Relaxed structures from a DFT study of N2 adsorbed on Ru(0001)

They can include metastable forms and reference structures, such as a clean host or a free molecule. Learned potentials proposed many of the starting structures, and made any amorphous part.

A slab (N2Ru64), relaxed in rev-vdW-DF2 with the first 32 atoms held:
66
Lattice="10.8425 0 0 -5.4212 9.3898 0 0 0 22.5" pbc="T T F"
Ru 0 1.565 6
Ru 2.711 1.565 6
Ru 5.421 1.565 6
Ru 8.132 1.565 6
Ru -1.355 3.912 6
Ru 1.355 3.912 6
Ru 4.066 3.912 6
Ru 6.777 3.912 6
Ru -2.711 6.26 6
Ru 0 6.26 6
Ru 2.711 6.26 6
Ru 5.421 6.26 6
Ru -4.066 8.607 6
Ru -1.355 8.607 6
Ru 1.355 8.607 6
Ru 4.066 8.607 6
Ru 1.355 0.783 8.138
Ru 4.066 0.783 8.138
Ru 6.777 0.783 8.138
Ru 9.487 0.783 8.138
Ru 0 3.13 8.138
Ru 2.711 3.13 8.138
Ru 5.421 3.13 8.138
Ru 8.132 3.13 8.138
Ru -1.355 5.477 8.138
Ru 1.355 5.477 8.138
Ru 4.066 5.477 8.138
Ru 6.777 5.477 8.138
Ru -2.711 7.825 8.138
Ru 0 7.825 8.138
Ru 2.711 7.825 8.138
Ru 5.421 7.825 8.138
Ru 0.007 1.559 10.264
Ru 2.713 1.563 10.264
Ru 5.428 1.559 10.268
Ru 8.143 1.563 10.263
Ru -1.351 3.91 10.264
Ru 1.364 3.909 10.264
Ru 4.071 3.907 10.274
Ru 6.784 3.907 10.275
Ru -2.702 6.256 10.275
Ru 0.007 6.251 10.263
Ru 2.717 6.255 10.274
Ru 5.429 6.256 10.267
Ru -4.059 8.605 10.274
Ru -1.346 8.604 10.268
Ru 1.36 8.605 10.267
Ru 4.073 8.605 10.274
Ru 1.369 0.758 12.326
Ru 4.065 0.783 12.331
Ru 6.784 0.784 12.332
Ru 9.479 0.755 12.328
Ru 2.739 3.13 12.326
Ru 5.423 3.123 12.33
Ru 8.11 3.13 12.326
Ru -1.366 5.496 12.326
Ru 1.375 5.498 12.328
Ru 4.068 5.474 12.333
Ru 6.782 5.474 12.331
Ru -2.704 7.827 12.33
Ru 0.003 7.818 12.332
Ru 2.709 7.826 12.329
Ru 5.425 7.825 12.333
Ru 0.003 3.128 12.443
N 0.003 3.127 14.418
N 0.003 3.126 15.537

A slab (N2Ru64), relaxed in rev-vdW-DF2 with the first 32 atoms held:
66
Lattice="10.8425 0 0 -5.4212 9.3898 0 0 0 22.5" pbc="T T F"
Ru 0 1.565 6
Ru 2.711 1.565 6
Ru 5.421 1.565 6
Ru 8.132 1.565 6
Ru -1.355 3.912 6
Ru 1.355 3.912 6
Ru 4.066 3.912 6
Ru 6.777 3.912 6
Ru -2.711 6.26 6
Ru 0 6.26 6
Ru 2.711 6.26 6
Ru 5.421 6.26 6
Ru -4.066 8.607 6
Ru -1.355 8.607 6
Ru 1.355 8.607 6
Ru 4.066 8.607 6
Ru 1.355 0.783 8.138
Ru 4.066 0.783 8.138
Ru 6.777 0.783 8.138
Ru 9.487 0.783 8.138
Ru 0 3.13 8.138
Ru 2.711 3.13 8.138
Ru 5.421 3.13 8.138
Ru 8.132 3.13 8.138
Ru -1.355 5.477 8.138
Ru 1.355 5.477 8.138
Ru 4.066 5.477 8.138
Ru 6.777 5.477 8.138
Ru -2.711 7.825 8.138
Ru 0 7.825 8.138
Ru 2.711 7.825 8.138
Ru 5.421 7.825 8.138
Ru 0.005 1.562 10.267
Ru 2.718 1.562 10.274
Ru 5.428 1.563 10.274
Ru 8.141 1.562 10.268
Ru -1.348 3.906 10.268
Ru 1.367 3.911 10.263
Ru 4.073 3.907 10.265
Ru 6.779 3.911 10.264
Ru -2.705 6.255 10.274
Ru 0.008 6.254 10.275
Ru 2.715 6.257 10.264
Ru 5.43 6.257 10.264
Ru -4.06 8.603 10.274
Ru -1.348 8.603 10.267
Ru 1.364 8.604 10.275
Ru 4.073 8.598 10.262
Ru 1.354 0.783 12.329
Ru 4.07 0.783 12.333
Ru 6.784 0.784 12.33
Ru 9.49 0.775 12.332
Ru 0.008 3.131 12.332
Ru 2.703 3.103 12.328
Ru 5.435 3.105 12.327
Ru 8.131 3.131 12.331
Ru -1.353 5.471 12.33
Ru 1.334 5.477 12.326
Ru 6.805 5.478 12.326
Ru -2.709 7.822 12.333
Ru 0.005 7.822 12.331
Ru 2.7 7.844 12.326
Ru 5.441 7.845 12.328
Ru 4.069 5.476 12.443
N 4.07 5.476 14.418
N 4.072 5.476 15.537
